Relaxed structures from a DFT study of the aqueous equilibrium [Ru(H2O)6]³⁺ + C4H4O4²⁻ ⇌ [Ru(C4H5O4)(OH)(H2O)4]⁺ + H2O; ligand, in any protonation state: succinate

They can include metastable forms and fragments. Learned potentials proposed many of the starting structures.

A dissolved species (4 C, 14 H, 9 O and 1 Ru atoms, charge +1, doublet), relaxed in B3LYP-D4 in a continuum of water:
28
pbc="F F F"
Ru 1.198 -0.12 -1.046
O -0.565 0.49 -0.29
C -1.711 -0.082 -0.459
O -2.005 -0.802 -1.431
C -2.705 0.139 0.667
C -2.136 0.927 1.848
C -0.817 0.362 2.317
O -0.577 -0.833 2.401
O 0.145 1.226 2.669
H -3.045 -0.86 0.982
H -3.59 0.652 0.259
H -2.016 1.99 1.597
H -2.833 0.87 2.7
O 3.082 -0.838 -1.618
O 2.126 1.047 0.458
O 0.306 -1.344 -2.498
O 1.359 1.391 -2.227
O 1.073 -1.747 0.334
H 0.651 -2.545 -0.025
H 3.098 -1.738 -1.988
H 1.101 1.169 -3.137
H -0.673 -1.228 -2.307
H 2.316 1.95 0.152
H 1.565 1.153 1.253
H 0.453 -1.05 -3.414
H 0.575 -1.521 1.153
H -0.146 2.151 2.58
H 3.77 -0.81 -0.93

A dissolved species (4 C, 14 H, 9 O and 1 Ru atoms, charge +1, doublet), relaxed in B3LYP-D4 in a continuum of water:
28
pbc="F F F"
Ru -1.187 1.121 0.423
O -1.257 -2.183 0.185
C -0.339 -1.619 -0.445
O -0.32 -0.363 -0.732
C 0.902 -2.373 -0.879
C 2.147 -1.82 -0.15
C 2.435 -0.373 -0.453
O 2.842 -0.157 -1.695
O 2.329 0.544 0.36
H 0.794 -3.44 -0.646
H 1.023 -2.263 -1.968
H 3.024 -2.407 -0.462
H 2.029 -1.92 0.937
O -2.454 1.613 -1.15
O -2.582 -0.209 1.246
O 0.135 0.58 1.921
O -1.86 2.608 1.468
O 0.271 2.409 -0.413
H 3 0.797 -1.838
H 1.043 0.458 1.536
H -2 1.839 -1.981
H -3.122 0.942 -1.374
H -2.269 -1.094 0.881
H -3.491 -0.076 0.926
H -0.093 -0.245 2.384
H -2.439 2.299 2.184
H 1.168 2.043 -0.262
H 0.272 3.29 -0.001

A dissolved species (4 C, 14 H, 9 O and 1 Ru atoms, charge +1, doublet), relaxed in B3LYP-D4 in a continuum of water:
28
pbc="F F F"
Ru -0.077 -0.077 1.826
O 0.214 1.052 0.142
C -0.635 1.203 -0.807
O -1.858 0.946 -0.717
C -0.046 1.68 -2.121
C 1.008 0.691 -2.667
C 0.416 -0.67 -2.93
O 0.176 -1.503 -2.065
O 0.137 -0.895 -4.21
H 0.457 2.645 -1.951
H -0.854 1.833 -2.848
H 1.431 1.092 -3.597
H 1.815 0.568 -1.932
O 1.964 0.169 2.156
O 0.389 -1.754 0.626
O -2.062 -0.425 1.414
O -0.503 1.441 2.929
O -0.207 -1.269 3.59
H -0.421 2.264 2.418
H -0.269 -1.778 -4.313
H 2.397 -0.532 2.673
H 2.499 0.297 1.353
H -0.063 -2.589 0.825
H 0.332 -1.613 -0.356
H -2.221 0.143 0.586
H -2.673 -0.138 2.114
H -0.817 -2.023 3.509
H -0.529 -0.759 4.354

A dissolved species (4 C, 14 H, 9 O and 1 Ru atoms, charge +1, doublet), relaxed in B3LYP-D4 in a continuum of water:
28
pbc="F F F"
Ru 0.116 1.055 1.213
O -0.862 -0.279 0.063
C -1.41 -0.029 -1.083
O -1.822 1.089 -1.441
C -1.445 -1.232 -2.002
C -0.011 -1.719 -2.311
C 0.749 -2.176 -1.092
O 1.727 -1.599 -0.622
O 0.276 -3.293 -0.557
H -1.946 -0.966 -2.941
H -2.019 -2.034 -1.514
H -0.074 -2.571 -3.005
H 0.57 -0.92 -2.79
O 1.565 1.118 -0.356
O -0.858 2.706 0.356
O -1.125 0.911 2.678
O 1.373 2.351 2.277
O 1.182 -0.589 2.022
H 0.794 -3.533 0.236
H 1.761 0.199 -0.662
H 1.305 1.624 -1.143
H -1.505 3.137 0.94
H -1.38 2.277 -0.387
H -1.832 1.576 2.629
H 1.741 1.995 3.104
H 1.004 3.225 2.491
H 0.632 -1.148 2.597
H 1.493 -1.174 1.299

A dissolved species (4 C, 14 H, 9 O and 1 Ru atoms, charge +1, doublet), relaxed in B3LYP-D4 in a continuum of water:
28
pbc="F F F"
Ru 0.746 -1.037 1.009
O 0.274 -0.235 -0.775
C 0.921 0.71 -1.373
O 2.113 0.997 -1.154
C 0.108 1.511 -2.372
C -1.391 1.231 -2.319
C -1.962 1.36 -0.931
O -1.515 2.093 -0.058
O -3.036 0.599 -0.729
H 0.328 2.573 -2.183
H 0.494 1.292 -3.38
H -1.929 1.958 -2.951
H -1.637 0.234 -2.707
O 0.079 0.805 1.86
O 1.051 -1.763 2.958
O 1.419 -2.676 0.258
O 2.704 -0.287 1.025
O -1.25 -1.728 1.042
H -3.386 0.756 0.17
H 0.796 1.419 2.092
H -0.535 1.311 1.279
H 1.685 -1.258 3.497
H 0.251 -1.871 3.501
H 0.707 -3.212 -0.131
H 2.723 0.241 0.17
H 3.368 -0.991 0.931
H -1.338 -2.692 0.94
H -1.79 -1.34 0.33

A dissolved species with 12 outer waters (4 C, 38 H, 21 O and 1 Ru atoms, charge +1, doublet), relaxed in B3LYP-D4 in a continuum of water:
64
pbc="F F F"
Ru 0.525 0.442 1.011
O 0.812 1.645 -0.634
C -0.072 2.051 -1.459
O -1.308 2.053 -1.228
C 0.465 2.518 -2.799
C 1.28 1.414 -3.509
C 0.412 0.22 -3.813
O 0.094 -0.611 -2.954
O -0.023 0.162 -5.048
H 1.134 3.373 -2.62
H -0.367 2.858 -3.43
H 1.696 1.815 -4.442
H 2.105 1.088 -2.861
O 2.562 0.348 1.069
O 0.607 -1.19 -0.32
O -1.528 0.442 0.785
O 0.454 1.978 2.229
O 0.436 -0.777 2.742
H 0.306 2.802 1.737
H -0.673 -0.607 -5.212
H 2.976 -0.202 1.796
H 3.056 1.219 1.017
H -0.018 -1.958 -0.187
H 0.501 -0.913 -1.263
H -1.686 1.138 0.081
H -2.1 0.636 1.594
H 0.154 -1.726 2.658
H -0.079 -0.359 3.466
O 2.652 2.723 3.636
H 1.834 2.382 3.19
H 2.98 1.978 4.162
O -0.068 -3.378 2.425
H -0.591 -3.469 1.59
H -0.488 -3.941 3.092
O -0.805 1.06 4.369
H -0.549 1.398 5.239
H -0.332 1.61 3.688
O -1.832 -1.647 -5.549
H -2.32 -1.602 -4.693
H -1.51 -2.56 -5.615
O -2.692 -1.092 -2.99
H -2.957 -0.143 -3.097
H -1.721 -1.037 -2.869
O 2.427 -3.149 1.183
H 2.102 -2.521 0.513
H 1.619 -3.375 1.692
O -3.045 0.9 2.871
H -2.369 0.951 3.59
H -3.578 0.115 3.07
O 3.81 2.676 1.159
H 3.546 2.806 2.104
H 4.777 2.601 1.168
O 3.692 -1.33 2.781
H 3.282 -2.086 2.287
H 3.261 -1.333 3.649
O -1.119 -3.221 -0.022
H -1.077 -3.924 -0.688
H -1.983 -2.74 -0.162
O -3.138 1.602 -3.209
H -3.995 1.93 -2.9
H -2.492 1.868 -2.51
O -3.213 -1.606 -0.335
H -2.703 -0.882 0.081
H -3.13 -1.425 -1.304
